Relaxed surfaces of H3Ni4 (I4/mmm)

Miller indices refer to the conventional cell with roughly a = 3.6 Å, c = 7.3 Å. A slab's termination, or an adsorbate's site, needn't be the most stable one. Unless it was free, the lattice is the bulk crystal's, which may come from another functional.

A (112) slab (30 H and 40 Ni atoms), relaxed in r2SCAN:
70
Lattice="5.1353 0 0 0 8.9106 0 0 0 24.4718" pbc="T T F"
H 3.878 2.245 7.173
H 1.273 6.645 7.184
H 0.001 8.872 7.178
Ni 5.122 1.457 8.011
Ni 1.246 8.125 8.011
Ni 2.587 1.527 8.063
Ni 1.223 3.652 8.098
Ni 3.894 3.655 8.081
Ni 0.02 5.931 8.083
Ni 2.54 5.955 8.081
Ni 3.904 8.129 8.068
H 1.311 0.74 8.897
H 3.841 5.184 8.856
H 2.589 7.477 8.933
H 3.843 0.695 9.018
H 1.288 5.193 9.035
H 2.58 2.969 9.05
Ni 1.284 2.229 10.122
Ni 2.567 4.464 10.15
Ni 3.849 6.68 10.143
Ni 0.001 8.909 10.144
Ni 2.568 8.906 10.115
Ni 3.857 2.226 10.16
Ni 0.001 4.468 10.157
Ni 1.285 6.687 10.172
H 0.001 1.475 11.177
H 1.288 3.724 11.189
H 3.85 3.713 11.171
H 5.134 5.95 11.184
H 1.289 8.177 11.161
H 3.845 8.172 11.178
Ni 1.285 0.756 12.212
Ni 3.852 0.756 12.232
Ni 0.004 2.978 12.235
Ni 2.563 2.989 12.236
Ni 3.851 5.211 12.239
Ni 2.571 7.443 12.228
Ni 5.132 7.434 12.243
Ni 1.282 5.211 12.259
H 2.568 0.017 13.287
H 1.28 2.243 13.282
H 3.853 2.254 13.3
H 2.566 4.492 13.294
H 1.279 6.701 13.31
H 3.857 6.706 13.293
Ni 0 1.504 14.321
Ni 2.566 1.499 14.314
Ni 1.284 3.738 14.349
Ni 3.846 3.741 14.312
Ni 2.566 5.969 14.327
Ni 1.283 8.19 14.299
Ni 3.854 8.197 14.328
Ni 0 5.972 14.356
H 1.279 0.774 15.436
H 5.123 2.998 15.421
H 3.86 5.272 15.453
H 5.114 7.401 15.538
H 3.861 0.783 15.615
H 1.256 5.227 15.574
Ni 0.027 0.012 16.39
Ni 2.548 0.036 16.388
Ni 1.344 2.315 16.373
Ni 3.809 2.312 16.39
Ni 5.115 4.44 16.408
Ni 3.799 6.748 16.403
Ni 2.58 4.51 16.46
Ni 1.322 6.753 16.461
H 3.825 3.722 17.298
H 2.566 6.006 17.293
H 1.295 8.232 17.287

A (112) slab (30 H and 40 Ni atoms), relaxed in r2SCAN with the first 28 atoms held:
70
Lattice="5.1353 0 0 0 8.9106 0 0 0 23.4236" pbc="T T F"
Ni 0 1.505 10.139
Ni 2.568 1.502 10.137
Ni 1.284 3.732 10.138
Ni 3.851 3.732 10.138
Ni 0 5.961 10.139
Ni 2.568 5.958 10.137
Ni 1.284 8.187 10.138
Ni 3.851 8.187 10.138
H 1.284 0.764 11.187
H 3.851 0.764 11.187
H 0 2.992 11.187
H 1.284 5.219 11.187
H 3.851 5.219 11.187
H 0 7.447 11.187
Ni 0 0.023 12.235
Ni 2.568 0.026 12.237
Ni 1.284 2.252 12.236
Ni 3.851 2.252 12.236
Ni 0 4.478 12.235
Ni 2.568 4.481 12.237
Ni 1.284 6.707 12.236
Ni 3.851 6.707 12.236
H 2.568 1.512 13.285
H 1.284 3.74 13.285
H 3.851 3.74 13.285
H 2.568 5.967 13.285
H 1.284 8.195 13.285
H 3.851 8.195 13.285
H 0 1.48 7.186
H 1.291 3.722 7.193
H 3.844 3.722 7.193
H 0 5.935 7.186
H 1.291 8.177 7.193
H 3.844 8.177 7.193
Ni 1.244 0.727 8.04
Ni 3.891 0.727 8.04
Ni 0 2.962 7.98
Ni 2.568 3.026 8.048
Ni 1.244 5.182 8.04
Ni 3.891 5.182 8.04
Ni 0 7.417 7.98
Ni 2.568 7.482 8.048
H 2.568 0.073 9.008
H 1.301 2.233 9.008
H 3.834 2.233 9.008
H 2.568 4.528 9.008
H 1.301 6.688 9.008
H 3.834 6.688 9.008
Ni 1.282 0.778 14.327
Ni 3.853 0.778 14.327
Ni 0 3.006 14.321
Ni 2.568 3 14.319
Ni 1.282 5.234 14.327
Ni 3.853 5.234 14.327
Ni 0 7.462 14.321
Ni 2.568 7.456 14.319
H 0 0.07 15.521
H 0 4.525 15.521
H 1.258 2.321 15.557
H 3.877 2.321 15.557
H 1.258 6.776 15.557
H 3.877 6.776 15.557
Ni 0 1.535 16.382
Ni 2.568 1.496 16.376
Ni 1.334 3.827 16.379
Ni 3.801 3.827 16.379
Ni 0 5.99 16.382
Ni 2.568 5.952 16.376
Ni 1.334 8.282 16.379
Ni 3.801 8.282 16.379

A (001) slab (12 H and 16 Ni atoms), relaxed in r2SCAN with the first 14 atoms held:
28
Lattice="3.6312 0 0 0 3.6312 0 0 0 26.7254" pbc="T T F"
Ni 1.816 0 10.631
Ni 0 1.816 10.631
H 1.816 1.816 10.631
Ni 1.816 1.816 12.45
Ni 0 0 12.453
H 1.816 0 12.452
H 0 1.816 12.452
H 0 0 14.272
Ni 1.816 0 14.272
Ni 0 1.816 14.272
Ni 0 0 16.091
H 1.816 0 16.093
H 0 1.816 16.093
Ni 1.816 1.816 16.094
H 0 0 6.704
Ni 1.816 0 7.052
Ni 0 1.816 7.052
Ni 0 0 8.786
H 1.816 0 8.824
H 0 1.816 8.824
Ni 1.816 1.816 8.818
Ni 1.816 0 17.92
Ni 0 1.816 17.92
H 1.816 1.816 17.908
Ni 0 0 19.612
Ni 1.816 1.816 19.674
H 1.816 0 19.949
H 0 1.816 19.949

A (100) slab (18 H and 24 Ni atoms), relaxed in r2SCAN:
42
Lattice="3.6312 0 0 0 7.2821 0 0 0 23.0579" pbc="T T F"
H 1.816 3.641 6.72
H 0 1.769 6.755
H 0 5.513 6.755
Ni 0 0 7.071
Ni 1.816 1.859 7.063
Ni 0 3.641 7.088
Ni 1.816 5.423 7.063
H 0 0 8.832
Ni 1.816 0 8.799
Ni 0 1.822 8.8
H 1.816 1.824 8.803
Ni 1.816 3.641 8.821
Ni 0 5.46 8.8
H 1.816 5.458 8.803
Ni 0 0 10.622
H 0 1.816 10.609
Ni 1.816 1.818 10.623
Ni 0 3.641 10.622
H 1.816 3.641 10.614
H 0 5.466 10.609
Ni 1.816 5.464 10.623
H 0 0 12.443
Ni 1.816 0 12.436
Ni 0 1.823 12.435
H 1.816 1.826 12.449
Ni 1.816 3.641 12.435
Ni 0 5.46 12.435
H 1.816 5.457 12.449
Ni 0 0 14.237
H 1.816 3.641 14.226
H 0 1.817 14.254
Ni 1.816 1.819 14.257
Ni 0 3.641 14.259
H 0 5.465 14.254
Ni 1.816 5.464 14.257
Ni 1.816 0 15.97
Ni 0 1.782 15.995
Ni 1.816 3.641 15.987
Ni 0 5.5 15.995
H 0 0 16.337
H 1.816 1.873 16.304
H 1.816 5.409 16.304

A (101) slab (24 H and 32 Ni atoms), relaxed in r2SCAN:
56
Lattice="3.6312 0 0 0 8.1372 0 0 0 26.9783" pbc="T T F"
H 0 0.168 7.055
Ni 1.816 0.134 7.256
H 1.816 2.01 7.402
H 0 5.729 7.84
Ni 0 1.64 7.905
Ni 1.816 5.819 7.935
Ni 0 7.317 8.534
Ni 1.816 3.172 8.602
H 1.816 4.692 9.286
Ni 0 4.86 9.33
H 0 0.842 9.493
Ni 1.816 0.819 9.495
H 0 6.515 10.225
Ni 1.816 6.512 10.233
Ni 0 2.452 10.27
H 1.816 2.461 10.282
H 0 4.095 11.011
Ni 1.816 4.083 11.011
H 1.816 0.028 11.116
Ni 0 8.127 11.057
Ni 0 5.696 11.835
Ni 1.816 1.641 11.891
Ni 0 3.271 12.671
H 1.816 3.277 12.684
H 0 7.329 12.671
Ni 1.816 7.332 12.682
Ni 0 0.829 13.508
H 1.816 0.832 13.522
H 0 4.892 13.456
Ni 1.816 4.895 13.47
H 0 2.447 14.295
Ni 1.816 2.453 14.307
Ni 0 6.529 14.296
H 1.816 6.533 14.307
Ni 1.816 0.028 15.143
Ni 0 4.083 15.087
H 0 5.696 15.862
Ni 1.816 5.734 15.921
Ni 0 1.641 15.967
H 1.816 1.629 15.967
H 0 3.263 16.695
Ni 1.816 3.272 16.708
Ni 0 7.35 16.746
H 1.816 7.346 16.753
Ni 0 4.905 17.484
H 1.816 4.882 17.485
Ni 1.816 0.864 17.648
H 0 1.032 17.693
Ni 0 2.552 18.377
Ni 1.816 6.544 18.444
Ni 0 8.042 19.044
Ni 1.816 4.084 19.073
H 1.816 8.132 19.138
H 0 3.714 19.577
Ni 0 5.59 19.722
H 1.816 5.556 19.923
